Relaxed surfaces of Hf2NbTl (P4/mmm)

Miller indices refer to the conventional cell with roughly a = 3.5 Å, c = 6.8 Å. A slab's termination, or an adsorbate's site, needn't be the most stable one. Unless it was free, the lattice is the bulk crystal's, which may come from another functional.

A (110) slab with Hf4Tl4 beyond the crystal's formula (Hf12Nb4Tl8), relaxed in r2SCAN:
24
Lattice="4.9965 0 0 0 6.7648 0 0 0 27.4913" pbc="T T F"
Tl 2.498 0 6.97
Tl 2.498 3.382 7.367
Hf 0 1.563 7.645
Hf 0 5.202 7.645
Nb 0 0 9.987
Hf 2.498 1.555 9.978
Hf 2.498 5.21 9.978
Tl 0 3.382 10.064
Nb 2.498 0 12.465
Hf 0 1.545 12.514
Tl 2.498 3.382 12.464
Hf 0 5.22 12.514
Nb 0 0 15.026
Hf 2.498 1.545 14.977
Tl 0 3.382 15.027
Hf 2.498 5.22 14.977
Tl 2.498 3.382 17.427
Nb 2.498 0 17.504
Hf 0 1.555 17.513
Hf 0 5.21 17.513
Hf 2.498 1.563 19.847
Hf 2.498 5.202 19.847
Tl 0 3.382 20.124
Tl 0 0 20.521

A (110) slab with Tl6 beyond the crystal's formula (Hf16Nb8Tl14), relaxed in r2SCAN:
38
Lattice="4.9965 0 0 0 13.5296 0 0 0 29.9896" pbc="T T F"
Tl 2.498 3.603 9.737
Tl 2.498 9.927 9.737
Tl 0 1.728 9.991
Tl 0 11.801 9.991
Hf 0 5.235 10.098
Hf 0 8.294 10.098
Nb 2.498 6.765 10.199
Hf 2.498 1.528 12.398
Hf 2.498 12.002 12.398
Nb 0 0 12.463
Nb 0 6.765 12.521
Tl 0 3.401 12.582
Hf 2.498 5.185 12.553
Hf 2.498 8.344 12.553
Tl 0 10.129 12.582
Nb 2.498 0 14.995
Hf 0 1.52 14.995
Tl 2.498 3.288 14.995
Hf 0 5.227 14.995
Nb 2.498 6.765 14.995
Hf 0 8.303 14.995
Tl 2.498 10.242 14.995
Hf 0 12.01 14.995
Tl 0 3.401 17.408
Hf 2.498 5.185 17.437
Hf 2.498 8.344 17.437
Tl 0 10.129 17.408
Nb 0 0 17.526
Nb 0 6.765 17.469
Hf 2.498 1.528 17.592
Hf 2.498 12.002 17.592
Nb 2.498 6.765 19.791
Hf 0 5.235 19.891
Hf 0 8.294 19.891
Tl 0 1.728 19.999
Tl 0 11.801 19.999
Tl 2.498 3.603 20.252
Tl 2.498 9.927 20.252

A (110) slab with Hf4Tl4 beyond the crystal's formula (Hf20Nb8Tl12), relaxed in r2SCAN:
40
Lattice="6.7648 0 0 0 9.9931 0 0 0 24.9931" pbc="T T F"
Tl 0 2.498 6.819
Tl 3.382 7.495 7.145
Tl 3.382 2.498 7.37
Nb 0 7.495 7.516
Hf 1.551 5.035 7.634
Hf 5.214 5.035 7.634
Hf 1.551 9.954 7.634
Hf 5.214 9.954 7.634
Hf 1.54 2.498 9.939
Hf 5.225 2.498 9.939
Nb 0 5.023 10.041
Tl 3.382 5.002 10.028
Hf 1.567 7.495 9.981
Hf 5.198 7.495 9.981
Nb 0 9.967 10.041
Tl 3.382 9.988 10.028
Tl 3.382 2.498 12.443
Hf 1.55 0 12.497
Hf 5.215 0 12.497
Nb 0 2.498 12.453
Hf 1.55 4.997 12.497
Hf 5.215 4.997 12.497
Nb 0 7.495 12.54
Tl 3.382 7.495 12.55
Nb 0 0.027 14.952
Tl 3.382 0.005 14.965
Hf 1.567 2.498 15.012
Hf 5.198 2.498 15.012
Nb 0 4.97 14.952
Tl 3.382 4.991 14.965
Hf 1.54 7.495 15.054
Hf 5.225 7.495 15.054
Hf 1.551 0.039 17.36
Hf 5.214 0.039 17.36
Hf 1.551 4.958 17.36
Hf 5.214 4.958 17.36
Nb 0 2.498 17.477
Tl 3.382 7.495 17.623
Tl 3.382 2.498 17.848
Tl 0 7.495 18.174

A (110) slab with Nb2Tl6 beyond the crystal's formula (Hf8Nb6Tl10), relaxed in r2SCAN:
24
Lattice="4.9965 0 0 0 6.7648 0 0 0 27.4913" pbc="T T F"
Tl 0 1.572 7.257
Tl 0 5.193 7.257
Tl 2.498 3.382 7.465
Nb 2.498 0 7.594
Nb 0 0 10.019
Hf 2.498 1.549 9.966
Tl 0 3.382 10.024
Hf 2.498 5.215 9.966
Nb 2.498 0 12.481
Hf 0 1.539 12.495
Tl 2.498 3.382 12.517
Hf 0 5.226 12.495
Nb 0 0 15.01
Hf 2.498 1.539 14.996
Tl 0 3.382 14.974
Hf 2.498 5.226 14.996
Nb 2.498 0 17.472
Hf 0 1.549 17.525
Tl 2.498 3.382 17.467
Hf 0 5.215 17.525
Nb 0 0 19.898
Tl 0 3.382 20.026
Tl 2.498 1.572 20.234
Tl 2.498 5.193 20.234
